Relaxed crystal structures

Sb2SiO5 (C2/c), relaxed in r2SCAN:
{"group": "C2/c", "cell": {"a": 17.172, "b": 4.838, "c": 5.489, "beta": 100.87}, "sites": [["Sb", "8f", 0.1569, 0.3021, 0.2794], ["Si", "4e", 0, 0.808, 0.25], ["O", "4a", 0, 0, 0], ["O", "8f", 0.0804, 0.3724, 0.8151], ["O", "8f", 0.2171, 0.4474, 0.6021]]}

WSiO5 (Pna21), relaxed in r2SCAN:
{"group": "Pna2_1", "cell": {"a": 11.312, "b": 6.659, "c": 5.322}, "sites": [["W", "4a", 0.0627, 0.171, 0.235], ["Si", "4a", 0.1549, 0.4718, 0.7383], ["O", "4a", 0.0026, 0.0083, 0.9707], ["O", "4a", 0.1262, 0.3507, -0.007], ["O", "4a", 0.1211, 0.3345, 0.4987], ["O", "4a", 0.2057, 0.0246, 0.2307], ["O", "4a", 0.9202, 0.3218, 0.2328]]}

ZnUO4 (R-3m), relaxed in PBEsol:
{"group": "R-3m", "cell": {"a": 3.932, "c": 15.379}, "sites": [["U", "3a", 0, 0, 0], ["Zn", "3b", 0, 0, 0.5], ["O", "6c", 0, 0, 0.1236], ["O", "6c", 0, 0, 0.3703]]}

Zn2Ti5O12 (C2/m), relaxed in r2SCAN:
{"group": "C2/m", "cell": {"a": 9.793, "b": 3.704, "c": 23.956, "beta": 92.86}, "sites": [["Zn", "4i", 0.1497, 0, 0.1831], ["Zn", "4i", 0.7996, 0, 0.3942], ["Ti", "4i", 0.0893, 0, 0.0514], ["Ti", "4i", 0.82, 0, 0.1045], ["Ti", "4i", 0.8376, 0, 0.2598], ["Ti", "4i", 0.1109, 0, 0.3169], ["Ti", "4i", 0.1298, 0, 0.4717], ["O", "4i", 0.8994, 0, 0.0291], ["O", "4i", 1.0016, 0, 0.1244], ["O", "4i", 0.0145, 0, 0.2414], ["O", "4i", 0.9341, 0, 0.3356], ["O", "4i", 0.9484, 0, 0.4528], ["O", "4i", 0.7466, 0, 0.1822], ["O", "4i", 0.2033, 0, 0.3942], ["O", "4i", 0.271, 0, 0.1016], ["O", "4i", 0.6352, 0, 0.0571], ["O", "4i", 0.286, 0, 0.2638], ["O", "4i", 0.6626, 0, 0.3128], ["O", "4i", 0.6822, 0, 0.4755]]}
